Relaxed structures from a DFT study of the aqueous oxidation of the Si-Ge bond of Si(GeH3)(OH)2-GeH3 (a cluster model of SiGe) by H2O2 with H3O⁺; 3 further explicit waters, its parts already together, multistep oxidation

They can include metastable forms and fragments. Learned potentials proposed many of the starting structures.

The reactants' complex (2 Ge, 19 H, 8 O and 1 Si atoms, charge +1, singlet), relaxed in B3LYP-D4 in a continuum of water:
30
pbc="F F F"
O 0.537 -0.659 1.131
Si 0.415 -1.259 -0.42
O -0.02 -0.06 -1.491
Ge -1.364 -2.854 -0.523
Ge 2.622 -2.007 -0.962
O 1.796 1.674 1.648
O 0.997 2.568 0.854
O -2.296 1.363 -1.151
O -1.555 2.098 1.144
O -1.752 -0.14 2.514
O 1.867 1.891 -1.608
H -0.289 -0.552 1.663
H 0.645 0.659 -1.642
H -1.089 -4.043 0.419
H -1.539 -3.396 -1.955
H -2.689 -2.189 -0.089
H 3.132 -3.045 0.057
H 2.658 -2.646 -2.365
H 3.593 -0.805 -0.958
H 1.367 0.789 1.486
H 1.324 2.407 -0.074
H -3.073 0.782 -1.123
H -1.53 0.775 -1.379
H -0.559 2.271 1.042
H -1.912 1.816 0.201
H -1.663 1.29 1.737
H -2.527 -0.678 2.284
H -1.725 -0.113 3.485
H 1.867 2.553 -2.319
H 2.76 1.508 -1.606

The products' complex (2 Ge, 19 H, 8 O and 1 Si atoms, charge +1, singlet), relaxed in B3LYP-D4 in a continuum of water:
30
pbc="F F F"
O 0.486 -1.273 1.366
Si -0.205 0.21 1.268
O 0.64 1.171 0.216
Ge -0.295 1.158 3.451
Ge -3.073 1.276 0.338
O -1.715 0.074 0.64
O -1.983 -2.106 -1.003
O 0.033 -1.442 -2.424
O 2.051 -1.813 -0.827
O -0.235 1.096 -2.374
O 3.251 0.588 -0.309
H -1.955 -1.377 -0.335
H 1.615 1.039 0.114
H -1.068 2.494 3.426
H 1.121 1.438 3.996
H -1.01 0.217 4.442
H -2.408 2.642 0.125
H -3.768 0.734 -0.914
H -3.955 1.23 1.592
H 2.628 -1.016 -0.731
H -1.845 -2.925 -0.502
H 0.079 1.258 -1.45
H 0.858 -1.623 -1.86
H -0.778 -1.77 -1.874
H 2.639 -2.576 -0.94
H 1.03 -1.595 0.607
H 0.373 1.585 -2.95
H -0.058 -0.414 -2.48
H 3.897 0.61 0.415
H 3.65 1.109 -1.024

An intermediate (2 Ge, 19 H, 8 O and 1 Si atoms, charge +1, singlet), relaxed in B3LYP-D4 in a continuum of water:
30
pbc="F F F"
O -1.527 0.781 -1.716
Si 0.402 0.083 -1.089
O 0.33 1.481 -0.149
Ge 1.042 0.372 -3.377
Ge -0.728 -1.895 -0.329
O 3.04 0.42 -0.666
O 1.958 -0.531 -0.444
O -0.019 -0.826 3.132
O -3.268 1.243 0.228
O 2.176 -1.099 2.053
O -1.223 1.335 2.086
H -1.966 0.223 -2.379
H 1.191 1.766 0.195
H 1.205 1.869 -3.717
H -0.043 -0.203 -4.314
H 2.372 -0.343 -3.695
H -1.376 -2.587 -1.548
H -1.854 -1.534 0.659
H 0.211 -2.909 0.356
H 3.581 -0.047 -1.329
H -2.211 0.945 -0.994
H -0.495 -0.022 2.779
H 2.101 -0.875 1.055
H -0.582 -1.584 2.903
H -3.842 0.474 0.366
H -2.673 1.265 1.014
H 1.2 -0.967 2.522
H 2.799 -0.467 2.453
H -1.167 2.133 2.634
H -0.632 1.496 1.309
